Relaxed crystal structures

Bi2Ti2O7 (Fd-3m), relaxed in r2SCAN+rVV10:
{"group": "Fd-3m", "origin": 2, "cell": {"a": 10.295}, "sites": [["Bi", "16d", 0.5, 0.5, 0.5], ["Ti", "16c", 0, 0, 0], ["O", "48f", 0.3238, 0.125, 0.125], ["O", "8b", 0.375, 0.375, 0.375]]}

Bi2Ti2O7 (Ima2), relaxed in r2SCAN+rVV10:
{"group": "Ima2", "cell": {"a": 7.357, "b": 10.229, "c": 7.514}, "sites": [["Bi", "4a", 0, 0, 0], ["Bi", "4b", 0.25, 0.2082, 0.328], ["Ti", "4a", 0, 0, 0.563], ["Ti", "4b", 0.25, 0.7394, 0.7972], ["O", "4b", 0.25, 0.0681, 0.5506], ["O", "4b", 0.25, 0.1315, 0.0054], ["O", "4b", 0.25, 0.6721, 0.5727], ["O", "8c", 0.0512, 0.6328, 0.8843], ["O", "8c", 0.0638, 0.6188, 0.2609]]}

Bi4Ti3O12 (Aea2), relaxed in r2SCAN+rVV10:
{"group": "Aea2", "cell": {"a": 5.404, "b": 32.728, "c": 5.437}, "sites": [["Bi", "8b", 1.0006, 0.0664, 0], ["Bi", "8b", 0.0205, 0.2113, -0.0027], ["Ti", "4a", 0, 0, 0.5404], ["Ti", "8b", 1.002, 0.3714, 0.0482], ["O", "8b", 0.2543, 0.0094, 0.323], ["O", "8b", 0.2438, 0.2505, 0.2659], ["O", "8b", 0.071, 0.4411, 0.0891], ["O", "8b", 0.9458, 0.3185, 0.0531], ["O", "8b", 0.2246, 0.1108, 0.2913], ["O", "8b", 0.298, 0.8757, 0.3608]]}

Bi2Ti2O7 (I-42d), relaxed in r2SCAN+rVV10:
{"group": "I-42d", "cell": {"a": 7.352, "c": 10.349}, "sites": [["Bi", "8d", 0.0511, 0.25, 0.125], ["Ti", "8d", 0.5072, 0.25, 0.125], ["O", "4a", 0, 0, 0], ["O", "8c", 0, 0, 0.3052], ["O", "16e", 0.2995, 0.314, 0.0064]]}

Bi2Ti2O7 (P41212), relaxed in r2SCAN+rVV10:
{"group": "P4_12_12", "cell": {"a": 7.322, "c": 10.444}, "sites": [["Bi", "8b", 0.2264, 0.0368, 0.1465], ["Ti", "8b", 0.2567, -0.0033, 0.613], ["O", "4a", 0.2666, 0.2666, 0], ["O", "8b", 0.241, 0.247, 0.3056], ["O", "4a", 0.5532, 0.5532, 0], ["O", "4a", 0.9576, 0.9576, 0], ["O", "8b", 0.4281, 0.0518, 0.4893]]}

BiNbO4 (P2/c), relaxed in r2SCAN+rVV10:
{"group": "P2/a", "cell": {"a": 5.369, "b": 5.594, "c": 5.249, "beta": 96.23}, "sites": [["Bi", "2e", 0.25, 0.2267, 0], ["Nb", "2f", 0.25, 0.6867, 0.5], ["O", "4g", 0.5012, 0.5682, 0.2804], ["O", "4g", 0.1104, 0.9068, 0.2537]]}

Bi2Ti2O7 (P212121), relaxed in r2SCAN+rVV10:
{"group": "P2_12_12_1", "cell": {"a": 7.392, "b": 7.351, "c": 10.384}, "sites": [["Bi", "4a", 0.5515, 0.0248, 0.2651], ["Bi", "4a", 0.2784, 0.1982, 0.9837], ["Ti", "4a", 0.4919, -0.0099, 0.7385], ["Ti", "4a", 0.2684, 0.2585, 0.4938], ["O", "4a", 0.5217, 0.2612, 0.1252], ["O", "4a", 0.5035, 0.2454, 0.4285], ["O", "4a", 0.4907, 0.2432, 0.8181], ["O", "4a", 0.8146, 0.5588, 0.1244], ["O", "4a", 0.1835, 0.9542, 0.1129], ["O", "4a", 0.7018, 0.0574, 0.6323], ["O", "4a", 0.3043, 0.4329, 0.6278]]}

Bi4Ti4O13Se (I-4), relaxed in r2SCAN+rVV10:
{"group": "I-4", "cell": {"a": 7.726, "c": 10.446}, "sites": [["Bi", "8g", 0.0856, 0.2035, 0.1411], ["Ti", "8g", 0.5121, 0.2346, 0.1118], ["O", "2a", 0, 0, 0], ["Se", "2c", 0, 0.5, 0.25], ["O", "4e", 0, 0, 0.2952], ["O", "4f", 0, 0.5, 0.9379], ["O", "8g", 0.311, 0.3191, 0.0078], ["O", "8g", 0.3179, 0.1746, 0.2512]]}
